Relaxed structures: I4/mmm NbGa3(001) on Fm-3m CaO(100)

4 cells of NbGa3(001) on 5 of CaO(100), with [010] along [01-3]; the film is strained by +0.3% and +0.3% in the plane and −0.1% along its normal. The learned potential PET-MAD placed the film on the substrate, for up to three pairs of terminations. DFT then relaxed up to 6 Å on each side of the interface, with the rest of the substrate held and the rest of the film rigid, and the same atoms of each slab alone.

The interface (40 Ca, 36 Ga, 12 Nb and 40 O atoms), relaxed in r2SCAN+rVV10:
128
Lattice="3.3892 6.7783 0 -6.7783 3.3892 0 0 0 44.8" pbc="T T F"
Ca -1.694 1.692 7.163
O -3.39 3.386 7.194
O -0.001 3.386 7.194
Ca -5.083 5.081 7.163
Ca -1.694 5.081 7.163
Ca 1.696 5.081 7.163
O -3.39 6.775 7.194
O -0.001 6.775 7.194
O 3.389 6.775 7.194
Ca -1.694 8.47 7.163
O -1.695 1.694 9.539
Ca -6.778 3.388 9.529
Ca -3.389 3.388 9.529
Ca 0.001 3.388 9.529
O -5.085 5.084 9.539
O -1.695 5.084 9.539
O 1.694 5.084 9.539
Ca -3.389 6.777 9.529
Ca 0.001 6.777 9.529
O -1.695 8.473 9.539
O 0 0 11.921
Ca -1.695 1.695 11.921
O -3.389 3.389 11.921
O 0 3.389 11.921
Ca -5.084 5.084 11.921
Ca -1.695 5.084 11.921
Ca 1.695 5.084 11.921
O -3.389 6.778 11.921
O 0 6.778 11.921
Ca -1.695 8.473 11.921
Ca 0 0 14.317
O -1.695 1.695 14.317
Ca -3.389 3.389 14.317
Ca 0 3.389 14.317
O -5.084 5.084 14.317
O -1.695 5.084 14.317
O 1.695 5.084 14.317
Ca -3.389 6.778 14.317
Ca 0 6.778 14.317
O -1.695 8.473 14.317
O 0 0 16.714
Ca -1.695 1.695 16.714
O -3.389 3.389 16.714
O 0 3.389 16.714
Ca -5.084 5.084 16.714
Ca -1.695 5.084 16.714
Ca 1.695 5.084 16.714
O -3.389 6.778 16.714
O 0 6.778 16.714
Ca -1.695 8.473 16.714
Ca 0 0 19.11
O -1.695 1.695 19.11
Ca -3.389 3.389 19.11
Ca 0 3.389 19.11
O -5.084 5.084 19.11
O -1.695 5.084 19.11
O 1.695 5.084 19.11
Ca -3.389 6.778 19.11
Ca 0 6.778 19.11
O -1.695 8.473 19.11
O 0 0.001 21.492
Ca -1.681 1.699 21.486
O -3.376 3.387 21.5
O 0.003 3.402 21.5
Ca -5.08 5.073 21.485
Ca -1.694 5.085 21.504
Ca 1.692 5.097 21.486
O -3.391 6.768 21.5
O -0.009 6.782 21.5
Ca -1.706 8.471 21.485
O -1.647 1.747 23.807
O -5.033 5.042 23.8
O 1.646 5.13 23.805
O -1.736 8.425 23.798
Ca -3.399 3.341 23.861
Ca -6.776 3.392 23.895
Ca 0.051 3.381 23.861
O -1.694 5.084 23.921
Ca -3.438 6.792 23.862
Ca 0.012 6.83 23.863
Ga -1.698 5.073 26.003
Ga -5.091 6.759 26.698
Ga -0.009 8.455 26.7
Ga -3.391 10.15 26.906
Nb -0.888 2.527 27.006
Nb -4.236 4.254 27.015
Nb 0.843 5.881 27.01
Nb -2.516 7.605 27.018
Ga -2.542 3.383 29.028
Ga -0.017 4.223 29.025
Ga -3.382 5.911 29.031
Ga -0.854 6.748 29.028
Ga -5.929 5.082 29.078
Ga 1.675 7.616 29.077
Ga -4.248 8.44 29.079
Ga -1.683 9.297 29.081
Ga -0.854 2.525 31.245
Ga -4.24 4.223 31.246
Ga 0.844 5.911 31.245
Ga -2.542 7.609 31.247
Nb -1.698 5.067 31.306
Nb -5.088 6.761 31.317
Nb -0.003 8.456 31.317
Nb -3.393 10.151 31.326
Ga -2.545 3.374 33.505
Ga -0.003 4.221 33.504
Ga -5.934 5.069 33.505
Ga -3.392 5.916 33.504
Ga -0.851 6.763 33.505
Ga 1.691 7.611 33.504
Ga -4.24 8.458 33.505
Ga -1.698 9.305 33.504
Nb -0.852 2.521 35.603
Nb -4.241 4.216 35.603
Nb 0.843 5.911 35.603
Nb -2.547 7.605 35.603
Ga -1.698 5.065 35.75
Ga -5.087 6.76 35.75
Ga -0.003 8.454 35.75
Ga -3.392 10.149 35.75
Ga 0.84 1.682 37.917
Ga -2.55 3.377 37.917
Ga -0.003 4.221 37.911
Ga 2.534 5.071 37.917
Ga -3.392 5.916 37.911
Ga -0.855 6.766 37.917
Ga 1.692 7.61 37.911
Ga -1.698 9.305 37.911

The strained slab of I4/mmm NbGa3(001) alone (36 Ga and 12 Nb atoms), relaxed in r2SCAN+rVV10:
48
Lattice="3.3892 6.7783 0 -6.7783 3.3892 0 0 0 25.6" pbc="T T F"
Ga -1.693 5.079 7.19
Ga -5.082 6.774 7.194
Ga 0.002 8.468 7.193
Ga -3.388 10.163 7.202
Nb -0.847 2.539 7.669
Nb -4.232 4.232 7.669
Nb 0.846 5.926 7.669
Nb -2.539 7.618 7.669
Ga -2.541 3.382 9.69
Ga 0.003 4.231 9.69
Ga -5.929 5.079 9.687
Ga -3.389 5.927 9.69
Ga -0.845 6.775 9.689
Ga 1.696 7.621 9.687
Ga -4.235 8.467 9.688
Ga -1.693 9.315 9.687
Ga -0.846 2.537 11.879
Ga -4.235 4.231 11.879
Ga 0.849 5.926 11.879
Ga -2.54 7.62 11.879
Nb -1.693 5.078 11.966
Nb -5.082 6.773 11.966
Nb 0.002 8.468 11.966
Nb -3.387 10.162 11.963
Ga -2.54 3.386 14.153
Ga 0.002 4.233 14.152
Ga -5.929 5.08 14.153
Ga -3.387 5.927 14.152
Ga -0.845 6.775 14.153
Ga 1.697 7.622 14.152
Ga -4.234 8.469 14.153
Ga -1.692 9.316 14.152
Nb -0.847 2.533 16.251
Nb -4.236 4.227 16.251
Nb 0.848 5.922 16.251
Nb -2.541 7.617 16.251
Ga -1.692 5.076 16.398
Ga -5.082 6.771 16.398
Ga 0.002 8.465 16.398
Ga -3.387 10.16 16.398
Ga 0.845 1.694 18.565
Ga -2.544 3.388 18.565
Ga 0.002 4.233 18.559
Ga 2.539 5.083 18.565
Ga -3.387 5.927 18.559
Ga -0.85 6.777 18.565
Ga 1.697 7.622 18.559
Ga -1.692 9.316 18.559

The interface (40 Ca, 36 Ga, 12 Nb and 40 O atoms), relaxed in r2SCAN+rVV10:
128
Lattice="3.3892 6.7783 0 -6.7783 3.3892 0 0 0 44.8" pbc="T T F"
Ca -1.694 1.692 6.784
O -3.39 3.386 6.815
O -0.001 3.386 6.815
Ca -5.083 5.081 6.784
Ca -1.694 5.081 6.784
Ca 1.696 5.081 6.784
O -3.39 6.775 6.815
O -0.001 6.775 6.815
O 3.389 6.775 6.815
Ca -1.694 8.47 6.784
O -1.695 1.694 9.16
Ca -6.778 3.388 9.15
Ca -3.389 3.388 9.15
Ca 0.001 3.388 9.15
O -5.085 5.084 9.16
O -1.695 5.084 9.16
O 1.694 5.084 9.16
Ca -3.389 6.777 9.15
Ca 0.001 6.777 9.15
O -1.695 8.473 9.16
O 0 0 11.542
Ca -1.695 1.695 11.542
O -3.389 3.389 11.542
O 0 3.389 11.542
Ca -5.084 5.084 11.542
Ca -1.695 5.084 11.542
Ca 1.695 5.084 11.542
O -3.389 6.778 11.542
O 0 6.778 11.542
Ca -1.695 8.473 11.542
Ca 0 0 13.939
O -1.695 1.695 13.939
Ca -3.389 3.389 13.939
Ca 0 3.389 13.939
O -5.084 5.084 13.939
O -1.695 5.084 13.939
O 1.695 5.084 13.939
Ca -3.389 6.778 13.939
Ca 0 6.778 13.939
O -1.695 8.473 13.939
O 0 0 16.335
Ca -1.695 1.695 16.335
O -3.389 3.389 16.335
O 0 3.389 16.335
Ca -5.084 5.084 16.335
Ca -1.695 5.084 16.335
Ca 1.695 5.084 16.335
O -3.389 6.778 16.335
O 0 6.778 16.335
Ca -1.695 8.473 16.335
Ca 0 0 18.732
O -1.695 1.695 18.732
Ca -3.389 3.389 18.732
Ca 0 3.389 18.732
O -5.084 5.084 18.732
O -1.695 5.084 18.732
O 1.695 5.084 18.732
Ca -3.389 6.778 18.732
Ca 0 6.778 18.732
O -1.695 8.473 18.732
Ca -1.685 1.7 21.098
O -0.008 3.4 21.115
Ca -5.081 5.062 21.099
Ca -1.683 5.079 21.139
Ca 1.699 5.081 21.097
O -3.353 6.77 21.148
O -0.025 6.781 21.145
Ca -1.695 8.469 21.137
O -3.369 10.142 21.118
O -3.383 3.38 21.154
O -1.673 1.701 23.352
O -5.067 5.049 23.354
O 1.695 5.066 23.354
Ca -0.027 0.042 23.543
Ca 0.051 3.314 23.517
Ca -3.517 6.76 23.513
Ca 0.146 6.788 23.523
Ca -3.376 3.384 23.572
O -1.669 5.08 23.631
O -1.713 8.463 23.667
Ga -1.473 5.304 25.654
Ga -1.81 8.17 25.695
Ga -2.728 1.903 26.55
Ga 1.322 6.112 26.547
Ga -0.244 2.858 26.71
Ga -6.22 3.673 26.73
Ga -4.441 7.064 26.726
Ga -3.697 4.525 26.766
Ga -0.309 7.018 28.573
Ga -1.928 3.688 28.664
Ga -3.612 8.73 28.675
Ga -5.36 5.35 28.808
Nb -1.137 1.105 28.858
Nb -4.475 2.781 28.874
Nb 0.596 4.526 28.908
Nb -2.794 6.198 28.952
Ga -2.81 1.954 31.016
Ga -0.268 2.8 31.046
Ga -6.179 3.636 31.046
Ga -3.636 4.503 31.049
Ga 1.434 6.199 31.02
Ga -1.1 5.341 31.053
Ga -4.495 7.048 31.055
Ga -1.954 7.874 31.053
Nb -1.953 3.647 33.215
Nb -5.342 5.342 33.215
Nb -0.258 7.036 33.215
Nb -3.647 8.731 33.215
Ga -1.105 1.106 33.354
Ga -4.494 2.8 33.354
Ga 0.59 4.495 33.354
Ga -2.8 6.189 33.354
Ga -2.798 1.954 35.466
Ga -0.257 2.8 35.467
Ga -6.187 3.648 35.466
Ga -3.646 4.495 35.467
Ga -1.104 5.343 35.466
Ga 1.438 6.189 35.467
Ga -4.493 7.037 35.466
Ga -1.951 7.884 35.467
Nb -1.105 1.102 37.498
Nb -4.494 2.797 37.498
Nb 0.59 4.491 37.498
Nb -2.799 6.186 37.498
Ga -1.948 3.639 37.985
Ga -5.338 5.334 37.985
Ga -0.254 7.028 37.985
Ga -3.643 8.723 37.985

The strained slab of I4/mmm NbGa3(001) alone (36 Ga and 12 Nb atoms), relaxed in r2SCAN+rVV10:
48
Lattice="3.3892 6.7783 0 -6.7783 3.3892 0 0 0 25.6" pbc="T T F"
Ga -2.697 1.86 7.148
Ga -0.155 2.713 7.149
Ga -3.55 4.4 7.149
Ga 1.535 6.094 7.146
Ga -1.851 7.797 7.146
Ga -6.093 3.558 7.162
Ga -1.009 5.252 7.156
Ga -4.391 6.944 7.152
Ga -1.853 3.554 9.281
Ga -5.241 5.252 9.284
Ga -0.157 6.946 9.28
Ga -3.548 8.637 9.282
Nb -1.005 1.013 9.41
Nb -4.395 2.708 9.411
Nb 0.689 4.403 9.411
Nb -2.699 6.097 9.41
Ga -2.7 1.861 11.58
Ga -0.158 2.709 11.58
Ga -6.089 3.556 11.58
Ga -3.547 4.403 11.58
Ga -1.005 5.251 11.579
Ga 1.537 6.098 11.579
Ga -4.394 6.945 11.58
Ga -1.852 7.793 11.579
Nb -1.853 3.555 13.739
Nb -5.242 5.25 13.739
Nb -0.158 6.944 13.739
Nb -3.547 8.639 13.739
Ga -1.005 1.014 13.877
Ga -4.394 2.708 13.877
Ga 0.69 4.403 13.877
Ga -2.7 6.097 13.877
Ga -2.698 1.861 15.99
Ga -0.156 2.708 15.99
Ga -6.087 3.556 15.99
Ga -3.546 4.403 15.99
Ga -1.004 5.251 15.99
Ga 1.538 6.097 15.99
Ga -4.393 6.945 15.99
Ga -1.851 7.792 15.99
Nb -1.004 1.01 18.021
Nb -4.394 2.705 18.021
Nb 0.69 4.399 18.021
Nb -2.699 6.094 18.021
Ga -1.848 3.547 18.508
Ga -5.238 5.242 18.508
Ga -0.154 6.936 18.508
Ga -3.543 8.631 18.508
